Relaxed crystal structures

CsInTi2O6 (P-1), relaxed in r2SCAN+rVV10:
{"group": "P-1", "cell": {"a": 4.926, "b": 7.242, "c": 8.928, "alpha": 74.01, "beta": 93.13, "gamma": 83.7}, "sites": [["Cs", "2i", 0.2985, 0.7731, 0.4987], ["In", "2i", 0.9351, 0.118, 0.1338], ["Ti", "2i", 0.2665, 0.4553, 0.1251], ["Ti", "2i", 0.6061, 0.7864, 0.1235], ["O", "2i", 0.2772, 0.9761, 0.0591], ["O", "2i", 0.5784, 0.3198, 0.0632], ["O", "2i", 0.9218, 0.6401, 0.0593], ["O", "2i", 0.1522, 0.2588, 0.2701], ["O", "2i", 0.4479, 0.5828, 0.2475], ["O", "2i", 0.7694, 0.8774, 0.2693]]}

CsInZr2O6 (P-31m), relaxed in r2SCAN+rVV10:
{"group": "P-31m", "cell": {"a": 5.613, "c": 7.117}, "sites": [["Cs", "1b", 0, 0, 0.5], ["In", "1a", 0, 0, 0], ["Zr", "2c", "1/3", "2/3", 0], ["O", "6k", 0.3429, 0, 0.1458]]}

CsInZr2O6 (P-1), relaxed in r2SCAN+rVV10:
{"group": "P-1", "cell": {"a": 5.149, "b": 7.614, "c": 9.137, "alpha": 74.2, "beta": 93.14, "gamma": 82.92}, "sites": [["Cs", "2i", 0.2864, 0.7926, 0.499], ["In", "2i", 0.9351, 0.1197, 0.1321], ["Zr", "2i", 0.2685, 0.4516, 0.1332], ["Zr", "2i", 0.6082, 0.7902, 0.1324], ["O", "2i", 0.2665, 0.9805, 0.0562], ["O", "2i", 0.5873, 0.3185, 0.0555], ["O", "2i", 0.923, 0.6424, 0.0588], ["O", "2i", 0.1396, 0.242, 0.2731], ["O", "2i", 0.457, 0.5771, 0.2649], ["O", "2i", 0.7805, 0.9006, 0.2755]]}

CsInZr2O6 (P-1), relaxed in r2SCAN:
{"group": "P-1", "cell": {"a": 5.161, "b": 7.639, "c": 9.272, "alpha": 74.29, "beta": 93.03, "gamma": 82.92}, "sites": [["Cs", "2i", 0.282, 0.7871, 0.4986], ["In", "2i", 0.9346, 0.12, 0.1305], ["Zr", "2i", 0.268, 0.452, 0.1311], ["Zr", "2i", 0.6074, 0.7907, 0.1303], ["O", "2i", 0.2664, 0.9808, 0.0554], ["O", "2i", 0.5867, 0.3185, 0.0548], ["O", "2i", 0.9228, 0.6426, 0.0579], ["O", "2i", 0.1367, 0.2443, 0.2689], ["O", "2i", 0.4559, 0.578, 0.2609], ["O", "2i", 0.781, 0.9004, 0.2712]]}

CsInHf2O6 (P-1), relaxed in r2SCAN+rVV10:
{"group": "P-1", "cell": {"a": 5.114, "b": 7.559, "c": 9.149, "alpha": 74.2, "beta": 93.06, "gamma": 83}, "sites": [["Cs", "2i", 0.29, 0.7884, 0.4994], ["In", "2i", 0.936, 0.1174, 0.1357], ["Hf", "2i", 0.2672, 0.4534, 0.1306], ["Hf", "2i", 0.6069, 0.7904, 0.1294], ["O", "2i", 0.2675, 0.9819, 0.0553], ["O", "2i", 0.5877, 0.3185, 0.0559], ["O", "2i", 0.921, 0.6408, 0.0586], ["O", "2i", 0.1416, 0.2437, 0.2729], ["O", "2i", 0.4537, 0.5787, 0.2618], ["O", "2i", 0.7792, 0.8963, 0.2754]]}

KInZr2O6 (P-1), relaxed in r2SCAN+rVV10:
{"group": "P-1", "cell": {"a": 5.135, "b": 7.607, "c": 8.43, "alpha": 83.95, "beta": 100.06, "gamma": 82.58}, "sites": [["K", "2i", 0.7541, 0.2423, 0.4833], ["In", "2i", 0.9644, 0.1428, 0.1415], ["Zr", "2i", 0.2901, 0.4764, 0.14], ["Zr", "2i", 0.6275, 0.8151, 0.1442], ["O", "2i", 0.2767, 0.9917, 0.0578], ["O", "2i", 0.5992, 0.3273, 0.0599], ["O", "2i", 0.9301, 0.6538, 0.0638], ["O", "2i", 0.1816, 0.2976, 0.29], ["O", "2i", 0.4982, 0.6258, 0.283], ["O", "2i", 0.8363, 0.95, 0.2934]]}

CsInZr2O6 (C2/m), relaxed in r2SCAN+rVV10:
{"group": "C2/m", "cell": {"a": 5.152, "b": 17.458, "c": 7.617, "beta": 96.92}, "sites": [["Cs", "4i", 0.2863, 0, 0.2054], ["In", "4g", 0, 0.1856, 0], ["Zr", "8j", 0.3266, 0.1829, 0.6694], ["O", "8j", 0.3387, 0.2215, 0.1744], ["O", "4h", 0, 0.2212, 0.5], ["O", "8j", 0.1796, 0.1125, 0.8315], ["O", "4h", 0, 0.3825, 0.5]]}

CsInZr2O6 (Immm), relaxed in r2SCAN+rVV10:
{"group": "Immm", "cell": {"a": 4.001, "b": 17.778, "c": 9.758}, "sites": [["Cs", "4j", 0.5, 0, 0.2837], ["In", "4g", 0, 0.1767, 0], ["Zr", "8l", 0, 0.1876, 0.3345], ["O", "4h", 0, 0.2778, 0.5], ["O", "8l", 0, 0.2786, 0.1715], ["O", "8l", 0, 0.1155, 0.1807], ["O", "4h", 0, 0.1196, 0.5]]}
